Relaxed surfaces of VNbTe4 (P-3m1)

Miller indices refer to the conventional cell with roughly a = 3.7 Å, c = 13.7 Å. A slab's termination, or an adsorbate's site, needn't be the most stable one. Unless it was free, the lattice is the bulk crystal's, which may come from another functional.

A (0001) slab (1 Nb, 4 Te and 1 V atoms, net moment 1.8 μB), relaxed in r2SCAN with the first 2 atoms held:
6
Lattice="3.7008 0 0 1.7907 3.2387 0 0 0 25.2769" pbc="T T F"
Te 3.622 2.136 10.749
Te 1.786 1.053 14.267
Te 1.791 1.056 7.384
V 5.452 3.215 9.07
Nb 5.435 3.206 16.072
Te 3.594 2.119 17.89
